Relaxed structures from a DFT study of these cases:
- a 2-atom Ag cluster on bare TaC(100)
- a single Ag adatom on bare TaC(100)
- a 3-atom Ag cluster on bare TaC(100)
- a 4-atom Ag cluster on bare TaC(100)
- a 5-atom Ag cluster on bare TaC(100)
- a 6-atom Ag cluster on bare TaC(100)

They can include metastable forms and reference structures, such as a clean host or a free molecule. Learned potentials proposed many of the starting structures, and made any amorphous part.

A slab (Ag4C52Ta52), relaxed in r2SCAN+rVV10 with the first 52 atoms held:
108
Lattice="11.3545 0 0 0 11.3545 0 0 0 25.2" pbc="T T F"
C 0 0 2
Ta 2.184 0.437 2
C 4.367 0.873 2
Ta 6.551 1.31 2
C 8.734 1.747 2
Ta 10.918 2.184 2
C 1.747 2.62 2
Ta 3.93 3.057 2
C 6.114 3.494 2
Ta 8.298 3.93 2
C 10.481 4.367 2
Ta 1.31 4.804 2
C 3.494 5.24 2
Ta 5.677 5.677 2
C 7.861 6.114 2
Ta 10.044 6.551 2
C 0.873 6.987 2
Ta 3.057 7.424 2
C 5.24 7.861 2
Ta 7.424 8.298 2
C 9.608 8.734 2
Ta 0.437 9.171 2
C 2.62 9.608 2
Ta 4.804 10.044 2
C 6.987 10.481 2
Ta 9.171 10.918 2
Ta 0 0 4.227
C 2.184 0.437 4.227
Ta 4.367 0.873 4.227
C 6.551 1.31 4.227
Ta 8.734 1.747 4.227
C 10.918 2.184 4.227
Ta 1.747 2.62 4.227
C 3.93 3.057 4.227
Ta 6.114 3.494 4.227
C 8.298 3.93 4.227
Ta 10.481 4.367 4.227
C 1.31 4.804 4.227
Ta 3.494 5.24 4.227
C 5.677 5.677 4.227
Ta 7.861 6.114 4.227
C 10.044 6.551 4.227
Ta 0.873 6.987 4.227
C 3.057 7.424 4.227
Ta 5.24 7.861 4.227
C 7.424 8.298 4.227
Ta 9.608 8.734 4.227
C 0.437 9.171 4.227
Ta 2.62 9.608 4.227
C 4.804 10.044 4.227
Ta 6.987 10.481 4.227
C 9.171 10.918 4.227
Ta 2.185 0.433 6.399
Ta 6.557 1.309 6.401
Ta 10.916 2.195 6.405
Ta 3.925 3.053 6.396
Ta 8.311 3.941 6.423
Ta 1.294 4.809 6.404
Ta 5.686 5.681 6.405
Ta 10.042 6.546 6.43
Ta 3.054 7.425 6.387
Ta 7.446 8.297 6.425
Ta 0.426 9.161 6.406
Ta 4.812 10.046 6.401
Ta 9.172 10.912 6.403
C 0.001 0 6.471
C 4.369 0.872 6.475
C 8.737 1.748 6.495
C 1.745 2.62 6.473
C 6.114 3.494 6.477
C 10.481 4.369 6.491
C 3.49 5.24 6.476
C 7.862 6.115 6.456
C 0.875 6.987 6.51
C 5.245 7.864 6.475
C 9.613 8.732 6.49
C 2.62 9.607 6.474
C 6.992 10.482 6.499
Ta 0.008 0.013 8.543
Ta 4.365 0.868 8.548
Ta 1.757 2.615 8.545
Ta 6.091 3.483 8.548
Ta 3.493 5.235 8.546
Ta 7.809 6.103 8.545
Ta 5.214 7.86 8.545
Ta 2.613 9.614 8.545
Ta 8.74 1.735 8.573
Ta 10.521 4.347 8.602
C 10.04 6.548 8.649
Ta 0.905 6.992 8.594
Ta 9.642 8.77 8.598
Ta 6.985 10.491 8.579
C 2.188 0.435 8.721
C 6.548 1.309 8.732
C 10.928 2.176 8.72
C 3.927 3.055 8.726
C 8.267 3.923 8.705
C 1.316 4.798 8.722
C 5.662 5.675 8.718
C 3.056 7.424 8.73
C 7.395 8.296 8.704
C 0.444 9.177 8.724
C 4.802 10.047 8.724
C 9.179 10.928 8.726
Ag 10.128 6.567 10.837
Ag 8.714 4.147 10.904
Ag 7.886 8.254 10.901
Ag 8.159 6.175 12.597

A slab (Ag4C52Ta52), relaxed in r2SCAN+rVV10 with the first 52 atoms held:
108
Lattice="11.3545 0 0 0 11.3545 0 0 0 25.2" pbc="T T F"
C 0 0 2
Ta 2.184 0.437 2
C 4.367 0.873 2
Ta 6.551 1.31 2
C 8.734 1.747 2
Ta 10.918 2.184 2
C 1.747 2.62 2
Ta 3.93 3.057 2
C 6.114 3.494 2
Ta 8.298 3.93 2
C 10.481 4.367 2
Ta 1.31 4.804 2
C 3.494 5.24 2
Ta 5.677 5.677 2
C 7.861 6.114 2
Ta 10.044 6.551 2
C 0.873 6.987 2
Ta 3.057 7.424 2
C 5.24 7.861 2
Ta 7.424 8.298 2
C 9.608 8.734 2
Ta 0.437 9.171 2
C 2.62 9.608 2
Ta 4.804 10.044 2
C 6.987 10.481 2
Ta 9.171 10.918 2
Ta 0 0 4.227
C 2.184 0.437 4.227
Ta 4.367 0.873 4.227
C 6.551 1.31 4.227
Ta 8.734 1.747 4.227
C 10.918 2.184 4.227
Ta 1.747 2.62 4.227
C 3.93 3.057 4.227
Ta 6.114 3.494 4.227
C 8.298 3.93 4.227
Ta 10.481 4.367 4.227
C 1.31 4.804 4.227
Ta 3.494 5.24 4.227
C 5.677 5.677 4.227
Ta 7.861 6.114 4.227
C 10.044 6.551 4.227
Ta 0.873 6.987 4.227
C 3.057 7.424 4.227
Ta 5.24 7.861 4.227
C 7.424 8.298 4.227
Ta 9.608 8.734 4.227
C 0.437 9.171 4.227
Ta 2.62 9.608 4.227
C 4.804 10.044 4.227
Ta 6.987 10.481 4.227
C 9.171 10.918 4.227
Ta 2.18 0.434 6.399
Ta 6.556 1.325 6.405
Ta 10.906 2.194 6.406
Ta 3.943 3.059 6.404
Ta 8.296 3.929 6.429
Ta 1.303 4.804 6.404
Ta 5.686 5.662 6.419
Ta 10.045 6.531 6.421
Ta 3.056 7.42 6.404
Ta 7.426 8.291 6.402
Ta 0.438 9.163 6.401
Ta 4.799 10.049 6.397
Ta 9.173 10.922 6.389
C -0.001 0 6.475
C 4.367 0.875 6.473
C 8.734 1.746 6.512
C 1.747 2.619 6.472
C 6.117 3.493 6.492
C 10.479 4.362 6.491
C 3.495 5.238 6.492
C 7.861 6.113 6.457
C 0.873 6.983 6.496
C 5.241 7.86 6.478
C 9.61 8.73 6.476
C 2.618 9.606 6.476
C 6.987 10.484 6.477
Ta 0.006 0.007 8.546
Ta 4.362 0.864 8.545
Ta 1.759 2.612 8.543
Ta 7.851 6.167 8.54
Ta 5.23 7.883 8.549
Ta 9.607 8.761 8.545
Ta 2.615 9.61 8.548
Ta 6.981 10.481 8.547
Ta 8.738 1.711 8.6
Ta 6.092 3.456 8.6
C 8.294 3.94 8.647
Ta 10.518 4.333 8.597
Ta 3.48 5.235 8.567
Ta 0.884 6.99 8.574
C 2.181 0.432 8.721
C 6.544 1.304 8.722
C 10.925 2.176 8.724
C 3.923 3.049 8.723
C 1.318 4.797 8.729
C 5.667 5.705 8.722
C 10.044 6.578 8.72
C 3.056 7.426 8.733
C 7.422 8.313 8.716
C 0.439 9.172 8.725
C 4.803 10.047 8.729
C 9.171 10.918 8.731
Ag 8.347 3.726 10.835
Ag 6.052 5.313 10.903
Ag 9.858 6.073 10.9
Ag 7.985 5.553 12.756

A slab (Ag4C52Ta52), relaxed in RPBE with the first 52 atoms held:
108
Lattice="11.3545 0 0 0 11.3545 0 0 0 25.2" pbc="T T F"
C 0 0 2
Ta 2.184 0.437 2
C 4.367 0.873 2
Ta 6.551 1.31 2
C 8.734 1.747 2
Ta 10.918 2.184 2
C 1.747 2.62 2
Ta 3.93 3.057 2
C 6.114 3.494 2
Ta 8.298 3.93 2
C 10.481 4.367 2
Ta 1.31 4.804 2
C 3.494 5.24 2
Ta 5.677 5.677 2
C 7.861 6.114 2
Ta 10.044 6.551 2
C 0.873 6.987 2
Ta 3.057 7.424 2
C 5.24 7.861 2
Ta 7.424 8.298 2
C 9.608 8.734 2
Ta 0.437 9.171 2
C 2.62 9.608 2
Ta 4.804 10.044 2
C 6.987 10.481 2
Ta 9.171 10.918 2
Ta 0 0 4.227
C 2.184 0.437 4.227
Ta 4.367 0.873 4.227
C 6.551 1.31 4.227
Ta 8.734 1.747 4.227
C 10.918 2.184 4.227
Ta 1.747 2.62 4.227
C 3.93 3.057 4.227
Ta 6.114 3.494 4.227
C 8.298 3.93 4.227
Ta 10.481 4.367 4.227
C 1.31 4.804 4.227
Ta 3.494 5.24 4.227
C 5.677 5.677 4.227
Ta 7.861 6.114 4.227
C 10.044 6.551 4.227
Ta 0.873 6.987 4.227
C 3.057 7.424 4.227
Ta 5.24 7.861 4.227
C 7.424 8.298 4.227
Ta 9.608 8.734 4.227
C 0.437 9.171 4.227
Ta 2.62 9.608 4.227
C 4.804 10.044 4.227
Ta 6.987 10.481 4.227
C 9.171 10.918 4.227
Ta 2.181 0.451 6.435
Ta 6.545 1.312 6.431
Ta 8.314 3.933 6.436
Ta 5.661 5.675 6.436
Ta 7.429 8.296 6.431
Ta 0.44 9.157 6.435
Ta 4.803 10.036 6.432
Ta 9.172 10.926 6.431
C 0.001 0.004 6.506
C 4.364 0.873 6.5
C 8.736 1.751 6.508
Ta 10.931 2.208 6.46
C 1.745 2.623 6.518
Ta 3.908 3.069 6.455
C 6.112 3.495 6.497
C 10.485 4.371 6.518
Ta 1.31 4.804 6.47
C 3.49 5.236 6.518
C 7.862 6.113 6.497
Ta 10.067 6.539 6.455
C 0.875 6.985 6.518
Ta 3.044 7.4 6.46
C 5.239 7.857 6.508
C 9.611 8.734 6.5
C 2.62 9.604 6.506
C 6.987 10.481 6.502
Ta 4.373 0.872 8.6
Ta 8.726 1.747 8.61
Ta 6.117 3.492 8.596
Ta 7.858 6.116 8.596
Ta 5.248 7.861 8.61
Ta 9.602 8.736 8.6
Ta 2.619 9.616 8.603
Ta 6.987 10.481 8.601
Ta 0.001 11.346 8.603
Ta 1.765 2.604 8.678
Ta 10.46 4.379 8.68
C 1.31 4.804 8.694
Ta 3.514 5.229 8.68
Ta 0.855 7.004 8.678
C 2.188 0.427 8.787
C 6.551 1.307 8.793
C 10.902 2.162 8.794
C 3.949 3.043 8.796
C 8.287 3.932 8.781
C 5.688 5.676 8.781
C 10.026 6.565 8.796
C 3.073 7.445 8.794
C 7.424 8.3 8.793
C 0.432 9.18 8.786
C 4.807 10.045 8.789
C 9.168 10.917 8.79
Ag 11.329 2.805 11.131
Ag 2.643 6.801 11.133
Ag 2.535 3.983 11.327
Ag 0.08 5.623 11.326

A slab (Ag4C52Ta52), relaxed in PBEsol with the first 52 atoms held:
108
Lattice="11.3545 0 0 0 11.3545 0 0 0 25.2" pbc="T T F"
C 0 0 2
Ta 2.184 0.437 2
C 4.367 0.873 2
Ta 6.551 1.31 2
C 8.734 1.747 2
Ta 10.918 2.184 2
C 1.747 2.62 2
Ta 3.93 3.057 2
C 6.114 3.494 2
Ta 8.298 3.93 2
C 10.481 4.367 2
Ta 1.31 4.804 2
C 3.494 5.24 2
Ta 5.677 5.677 2
C 7.861 6.114 2
Ta 10.044 6.551 2
C 0.873 6.987 2
Ta 3.057 7.424 2
C 5.24 7.861 2
Ta 7.424 8.298 2
C 9.608 8.734 2
Ta 0.437 9.171 2
C 2.62 9.608 2
Ta 4.804 10.044 2
C 6.987 10.481 2
Ta 9.171 10.918 2
Ta 0 0 4.227
C 2.184 0.437 4.227
Ta 4.367 0.873 4.227
C 6.551 1.31 4.227
Ta 8.734 1.747 4.227
C 10.918 2.184 4.227
Ta 1.747 2.62 4.227
C 3.93 3.057 4.227
Ta 6.114 3.494 4.227
C 8.298 3.93 4.227
Ta 10.481 4.367 4.227
C 1.31 4.804 4.227
Ta 3.494 5.24 4.227
C 5.677 5.677 4.227
Ta 7.861 6.114 4.227
C 10.044 6.551 4.227
Ta 0.873 6.987 4.227
C 3.057 7.424 4.227
Ta 5.24 7.861 4.227
C 7.424 8.298 4.227
Ta 9.608 8.734 4.227
C 0.437 9.171 4.227
Ta 2.62 9.608 4.227
C 4.804 10.044 4.227
Ta 6.987 10.481 4.227
C 9.171 10.918 4.227
Ta 2.181 0.453 6.393
Ta 6.547 1.312 6.39
Ta 10.933 2.205 6.417
Ta 3.91 3.071 6.407
Ta 8.315 3.932 6.394
Ta 1.31 4.803 6.422
Ta 5.659 5.675 6.393
Ta 10.064 6.537 6.407
Ta 3.041 7.402 6.416
Ta 7.427 8.296 6.39
Ta 0.439 9.154 6.392
Ta 4.802 10.037 6.39
Ta 9.172 10.925 6.39
C 0.001 0.001 6.463
C 4.365 0.875 6.456
C 8.739 1.751 6.465
C 1.747 2.625 6.466
C 6.113 3.495 6.455
C 10.485 4.369 6.466
C 3.489 5.239 6.466
C 7.861 6.113 6.455
C 0.873 6.982 6.466
C 5.236 7.857 6.465
C 9.609 8.732 6.456
C 2.619 9.606 6.463
C 6.987 10.481 6.458
Ta 4.375 0.873 8.522
Ta 8.724 1.744 8.533
Ta 6.119 3.491 8.519
Ta 7.855 6.117 8.519
Ta 5.25 7.863 8.532
Ta 9.599 8.735 8.522
Ta 2.619 9.62 8.527
Ta 6.987 10.481 8.522
Ta 0 11.342 8.527
Ta 1.774 2.597 8.579
Ta 10.45 4.384 8.581
C 1.31 4.804 8.603
Ta 3.524 5.223 8.581
Ta 0.846 7.011 8.58
C 2.189 0.427 8.695
C 6.551 1.307 8.7
C 10.898 2.156 8.707
C 3.948 3.044 8.714
C 8.285 3.932 8.69
C 5.689 5.676 8.69
C 10.026 6.564 8.714
C 3.077 7.451 8.707
C 7.423 8.301 8.7
C 0.431 9.181 8.696
C 4.807 10.046 8.696
C 9.167 10.916 8.696
Ag 11.35 2.832 10.865
Ag 2.628 6.775 10.864
Ag 2.466 4.032 11.051
Ag 0.159 5.573 11.051

A slab (Ag4C52Ta52), relaxed in RPBE with the first 52 atoms held:
108
Lattice="11.3545 0 0 0 11.3545 0 0 0 25.2" pbc="T T F"
C 0 0 2
Ta 2.184 0.437 2
C 4.367 0.873 2
Ta 6.551 1.31 2
C 8.734 1.747 2
Ta 10.918 2.184 2
C 1.747 2.62 2
Ta 3.93 3.057 2
C 6.114 3.494 2
Ta 8.298 3.93 2
C 10.481 4.367 2
Ta 1.31 4.804 2
C 3.494 5.24 2
Ta 5.677 5.677 2
C 7.861 6.114 2
Ta 10.044 6.551 2
C 0.873 6.987 2
Ta 3.057 7.424 2
C 5.24 7.861 2
Ta 7.424 8.298 2
C 9.608 8.734 2
Ta 0.437 9.171 2
C 2.62 9.608 2
Ta 4.804 10.044 2
C 6.987 10.481 2
Ta 9.171 10.918 2
Ta 0 0 4.227
C 2.184 0.437 4.227
Ta 4.367 0.873 4.227
C 6.551 1.31 4.227
Ta 8.734 1.747 4.227
C 10.918 2.184 4.227
Ta 1.747 2.62 4.227
C 3.93 3.057 4.227
Ta 6.114 3.494 4.227
C 8.298 3.93 4.227
Ta 10.481 4.367 4.227
C 1.31 4.804 4.227
Ta 3.494 5.24 4.227
C 5.677 5.677 4.227
Ta 7.861 6.114 4.227
C 10.044 6.551 4.227
Ta 0.873 6.987 4.227
C 3.057 7.424 4.227
Ta 5.24 7.861 4.227
C 7.424 8.298 4.227
Ta 9.608 8.734 4.227
C 0.437 9.171 4.227
Ta 2.62 9.608 4.227
C 4.804 10.044 4.227
Ta 6.987 10.481 4.227
C 9.171 10.918 4.227
Ta 2.184 0.435 6.433
Ta 6.558 1.31 6.436
Ta 10.915 2.195 6.44
Ta 3.928 3.053 6.43
Ta 1.293 4.808 6.441
Ta 5.685 5.68 6.436
Ta 3.054 7.426 6.421
Ta 0.426 9.161 6.443
Ta 4.814 10.045 6.435
Ta 9.171 10.911 6.44
C 0 0 6.496
C 4.37 0.872 6.502
C 8.738 1.748 6.522
C 1.746 2.621 6.499
C 6.115 3.494 6.502
Ta 8.31 3.936 6.45
C 10.479 4.37 6.521
C 3.49 5.24 6.503
C 7.863 6.115 6.489
Ta 10.046 6.549 6.457
C 0.875 6.987 6.537
C 5.245 7.862 6.5
Ta 7.441 8.3 6.452
C 9.611 8.732 6.52
C 2.621 9.607 6.5
C 6.992 10.482 6.527
Ta 0.007 0.009 8.597
Ta 4.366 0.869 8.602
Ta 8.741 1.738 8.631
Ta 1.755 2.616 8.6
Ta 6.098 3.486 8.602
Ta 3.493 5.235 8.6
Ta 7.822 6.105 8.603
Ta 5.222 7.86 8.599
Ta 2.616 9.613 8.599
Ta 6.987 10.49 8.638
Ta 10.508 4.35 8.667
C 10.038 6.548 8.726
Ta 0.904 6.992 8.652
Ta 9.631 8.762 8.663
C 2.189 0.434 8.79
C 6.549 1.309 8.8
C 10.929 2.175 8.788
C 3.929 3.057 8.796
C 8.269 3.929 8.802
C 1.317 4.797 8.791
C 5.663 5.676 8.78
C 3.058 7.424 8.8
C 7.4 8.292 8.801
C 0.445 9.177 8.792
C 4.803 10.047 8.791
C 9.18 10.929 8.795
Ag 10.208 6.583 10.982
Ag 8.814 4.077 11.119
Ag 7.948 8.351 11.108
Ag 8.277 6.202 12.887

A slab (Ag4C52Ta52), relaxed in PBEsol with the first 52 atoms held:
108
Lattice="11.3545 0 0 0 11.3545 0 0 0 25.2" pbc="T T F"
C 0 0 2
Ta 2.184 0.437 2
C 4.367 0.873 2
Ta 6.551 1.31 2
C 8.734 1.747 2
Ta 10.918 2.184 2
C 1.747 2.62 2
Ta 3.93 3.057 2
C 6.114 3.494 2
Ta 8.298 3.93 2
C 10.481 4.367 2
Ta 1.31 4.804 2
C 3.494 5.24 2
Ta 5.677 5.677 2
C 7.861 6.114 2
Ta 10.044 6.551 2
C 0.873 6.987 2
Ta 3.057 7.424 2
C 5.24 7.861 2
Ta 7.424 8.298 2
C 9.608 8.734 2
Ta 0.437 9.171 2
C 2.62 9.608 2
Ta 4.804 10.044 2
C 6.987 10.481 2
Ta 9.171 10.918 2
Ta 0 0 4.227
C 2.184 0.437 4.227
Ta 4.367 0.873 4.227
C 6.551 1.31 4.227
Ta 8.734 1.747 4.227
C 10.918 2.184 4.227
Ta 1.747 2.62 4.227
C 3.93 3.057 4.227
Ta 6.114 3.494 4.227
C 8.298 3.93 4.227
Ta 10.481 4.367 4.227
C 1.31 4.804 4.227
Ta 3.494 5.24 4.227
C 5.677 5.677 4.227
Ta 7.861 6.114 4.227
C 10.044 6.551 4.227
Ta 0.873 6.987 4.227
C 3.057 7.424 4.227
Ta 5.24 7.861 4.227
C 7.424 8.298 4.227
Ta 9.608 8.734 4.227
C 0.437 9.171 4.227
Ta 2.62 9.608 4.227
C 4.804 10.044 4.227
Ta 6.987 10.481 4.227
C 9.171 10.918 4.227
Ta 2.185 0.433 6.391
Ta 6.556 1.306 6.393
Ta 10.915 2.194 6.396
Ta 3.927 3.053 6.388
Ta 8.311 3.938 6.412
Ta 1.299 4.806 6.395
Ta 5.682 5.679 6.394
C 7.858 6.113 6.445
Ta 10.038 6.548 6.416
Ta 3.053 7.425 6.382
Ta 7.441 8.296 6.413
Ta 0.427 9.163 6.397
Ta 4.811 10.046 6.393
Ta 9.171 10.914 6.396
C 0.001 0.002 6.454
C 4.369 0.872 6.458
C 8.736 1.749 6.477
C 1.745 2.619 6.455
C 6.115 3.492 6.461
C 10.483 4.37 6.47
C 3.49 5.239 6.458
C 0.872 6.986 6.486
C 5.243 7.863 6.46
C 9.611 8.734 6.47
C 2.62 9.607 6.456
C 6.992 10.479 6.481
Ta 0.008 0.013 8.52
Ta 4.364 0.867 8.524
Ta 1.757 2.614 8.521
Ta 6.088 3.482 8.526
Ta 3.491 5.234 8.522
Ta 7.804 6.102 8.525
Ta 5.21 7.859 8.523
Ta 2.613 9.614 8.521
Ta 8.739 1.733 8.551
Ta 10.523 4.344 8.571
C 10.043 6.549 8.62
Ta 0.907 6.993 8.564
Ta 9.643 8.773 8.568
Ta 6.984 10.493 8.556
C 2.187 0.434 8.697
C 6.546 1.309 8.708
C 10.927 2.176 8.697
C 3.925 3.055 8.702
C 8.267 3.921 8.677
C 1.316 4.797 8.699
C 5.66 5.675 8.694
C 3.055 7.424 8.707
C 7.394 8.298 8.676
C 0.444 9.177 8.7
C 4.801 10.046 8.7
C 9.179 10.927 8.704
Ag 8.65 4.181 10.824
Ag 10.096 6.564 10.76
Ag 7.838 8.2 10.82
Ag 8.2 6.185 12.574

A slab (Ag5C52Ta52), relaxed in r2SCAN+rVV10 with the first 52 atoms held:
109
Lattice="11.3545 0 0 0 11.3545 0 0 0 25.2" pbc="T T F"
C 0 0 2
Ta 2.184 0.437 2
C 4.367 0.873 2
Ta 6.551 1.31 2
C 8.734 1.747 2
Ta 10.918 2.184 2
C 1.747 2.62 2
Ta 3.93 3.057 2
C 6.114 3.494 2
Ta 8.298 3.93 2
C 10.481 4.367 2
Ta 1.31 4.804 2
C 3.494 5.24 2
Ta 5.677 5.677 2
C 7.861 6.114 2
Ta 10.044 6.551 2
C 0.873 6.987 2
Ta 3.057 7.424 2
C 5.24 7.861 2
Ta 7.424 8.298 2
C 9.608 8.734 2
Ta 0.437 9.171 2
C 2.62 9.608 2
Ta 4.804 10.044 2
C 6.987 10.481 2
Ta 9.171 10.918 2
Ta 0 0 4.227
C 2.184 0.437 4.227
Ta 4.367 0.873 4.227
C 6.551 1.31 4.227
Ta 8.734 1.747 4.227
C 10.918 2.184 4.227
Ta 1.747 2.62 4.227
C 3.93 3.057 4.227
Ta 6.114 3.494 4.227
C 8.298 3.93 4.227
Ta 10.481 4.367 4.227
C 1.31 4.804 4.227
Ta 3.494 5.24 4.227
C 5.677 5.677 4.227
Ta 7.861 6.114 4.227
C 10.044 6.551 4.227
Ta 0.873 6.987 4.227
C 3.057 7.424 4.227
Ta 5.24 7.861 4.227
C 7.424 8.298 4.227
Ta 9.608 8.734 4.227
C 0.437 9.171 4.227
Ta 2.62 9.608 4.227
C 4.804 10.044 4.227
Ta 6.987 10.481 4.227
C 9.171 10.918 4.227
Ta 2.167 0.413 6.431
Ta 6.553 1.306 6.396
Ta 10.919 2.171 6.401
Ta 3.929 3.039 6.401
Ta 8.298 3.941 6.398
Ta 1.308 4.817 6.397
Ta 5.672 5.683 6.397
Ta 10.06 6.571 6.426
Ta 3.037 7.438 6.416
Ta 7.439 8.299 6.402
Ta 0.439 9.177 6.431
Ta 4.788 10.046 6.419
Ta 9.191 10.909 6.415
C 0.001 0 6.481
C 4.363 0.867 6.486
C 8.735 1.749 6.474
C 1.745 2.618 6.488
C 6.113 3.492 6.475
C 10.482 4.37 6.482
C 3.491 5.238 6.477
C 7.864 6.12 6.48
C 0.874 6.991 6.483
C 5.242 7.863 6.48
C 9.611 8.738 6.486
C 2.616 9.606 6.458
C 6.987 10.479 6.482
Ta 8.723 1.752 8.546
Ta 6.114 3.498 8.544
Ta 3.503 5.237 8.548
Ta 11.323 0.027 8.615
Ta 4.376 0.882 8.566
Ta 1.746 2.639 8.56
Ta 10.48 4.357 8.552
Ta 7.856 6.113 8.552
Ta 0.899 6.968 8.607
Ta 5.248 7.848 8.555
Ta 9.597 8.748 8.605
C 0.45 9.173 8.63
Ta 2.61 9.58 8.587
Ta 6.998 10.485 8.554
C 2.195 0.46 8.702
C 6.553 1.316 8.724
C 10.911 2.197 8.715
C 3.932 3.058 8.727
C 8.295 3.93 8.72
C 1.314 4.797 8.719
C 5.678 5.673 8.731
C 10.023 6.533 8.729
C 3.066 7.405 8.709
C 7.421 8.297 8.718
C 4.837 10.045 8.719
C 9.155 10.93 8.739
Ag 1.76 11.28 10.943
Ag 10.599 7.236 10.967
Ag 4.122 9.801 10.966
Ag 10.648 10.027 11.133
Ag 1.658 8.502 11.241

A slab (Ag5C52Ta52), relaxed in r2SCAN+rVV10 with the first 52 atoms held:
109
Lattice="11.3545 0 0 0 11.3545 0 0 0 25.2" pbc="T T F"
C 0 0 2
Ta 2.184 0.437 2
C 4.367 0.873 2
Ta 6.551 1.31 2
C 8.734 1.747 2
Ta 10.918 2.184 2
C 1.747 2.62 2
Ta 3.93 3.057 2
C 6.114 3.494 2
Ta 8.298 3.93 2
C 10.481 4.367 2
Ta 1.31 4.804 2
C 3.494 5.24 2
Ta 5.677 5.677 2
C 7.861 6.114 2
Ta 10.044 6.551 2
C 0.873 6.987 2
Ta 3.057 7.424 2
C 5.24 7.861 2
Ta 7.424 8.298 2
C 9.608 8.734 2
Ta 0.437 9.171 2
C 2.62 9.608 2
Ta 4.804 10.044 2
C 6.987 10.481 2
Ta 9.171 10.918 2
Ta 0 0 4.227
C 2.184 0.437 4.227
Ta 4.367 0.873 4.227
C 6.551 1.31 4.227
Ta 8.734 1.747 4.227
C 10.918 2.184 4.227
Ta 1.747 2.62 4.227
C 3.93 3.057 4.227
Ta 6.114 3.494 4.227
C 8.298 3.93 4.227
Ta 10.481 4.367 4.227
C 1.31 4.804 4.227
Ta 3.494 5.24 4.227
C 5.677 5.677 4.227
Ta 7.861 6.114 4.227
C 10.044 6.551 4.227
Ta 0.873 6.987 4.227
C 3.057 7.424 4.227
Ta 5.24 7.861 4.227
C 7.424 8.298 4.227
Ta 9.608 8.734 4.227
C 0.437 9.171 4.227
Ta 2.62 9.608 4.227
C 4.804 10.044 4.227
Ta 6.987 10.481 4.227
C 9.171 10.918 4.227
Ta 2.185 0.436 6.434
Ta 6.539 1.309 6.402
Ta 10.936 2.175 6.42
Ta 3.924 3.04 6.42
Ta 8.31 3.929 6.403
Ta 1.312 4.791 6.402
Ta 5.677 5.666 6.403
Ta 10.047 6.562 6.403
Ta 3.057 7.436 6.402
Ta 7.413 8.299 6.403
Ta 0.445 9.187 6.42
Ta 4.788 10.052 6.421
Ta 9.184 10.918 6.402
C 0.003 0.002 6.477
C 4.366 0.871 6.477
C 8.738 1.745 6.478
C 1.75 2.618 6.477
C 6.117 3.489 6.479
C 10.487 4.368 6.479
C 3.494 5.238 6.478
C 7.862 6.114 6.477
C 0.875 6.99 6.478
C 5.237 7.859 6.479
C 9.607 8.738 6.479
C 2.619 9.609 6.477
C 6.986 10.482 6.478
Ta 8.725 1.748 8.549
Ta 3.496 5.25 8.549
Ta 7.862 6.114 8.548
Ta 0.872 6.977 8.549
Ta 6.998 10.479 8.549
C 2.184 0.436 8.621
Ta 4.399 0.878 8.59
Ta 1.742 2.651 8.59
Ta 6.121 3.501 8.553
Ta 10.474 4.373 8.553
Ta 5.249 7.854 8.553
Ta 9.602 8.726 8.553
Ta 2.626 9.577 8.59
Ta 11.325 11.349 8.59
C 6.566 1.312 8.709
C 8.297 3.933 8.725
C 1.309 4.818 8.709
C 5.681 5.679 8.725
C 10.042 6.549 8.725
C 3.06 7.409 8.709
C 7.427 8.294 8.725
C 9.157 10.915 8.709
C 10.908 2.193 8.776
C 3.941 3.067 8.776
C 0.427 9.16 8.776
C 4.815 10.034 8.776
Ag 0.457 1.59 10.971
Ag 3.338 2.165 10.971
Ag 1.031 10.063 10.971
Ag 3.913 10.638 10.971
Ag 2.185 0.437 12.682
